Relaxed crystal structures

Sc8ZrSi2N6 (R-3), relaxed in r2SCAN:
{"group": "R-3", "cell": {"a": 5.599, "c": 27.16}, "sites": [["Sc", "6c", 0, 0, 0.3343], ["Sc", "18f", 0.0096, 0.3355, 0.9078], ["Zr", "3a", 0, 0, 0], ["N", "18f", -0.0001, 0.3328, 0.0489], ["Si", "6c", 0, 0, 0.1665]]}

ScF (R-3m), relaxed in r2SCAN:
{"group": "R-3m", "cell": {"a": 3.503, "c": 7.98}, "sites": [["Sc", "3a", 0, 0, 0], ["F", "3b", 0, 0, 0.5]]}

Sc2B (R-3m), relaxed in r2SCAN:
{"group": "R-3m", "cell": {"a": 3.481, "c": 17.105}, "sites": [["Sc", "6c", 0, 0, 0.2569], ["B", "3a", 0, 0, 0]]}
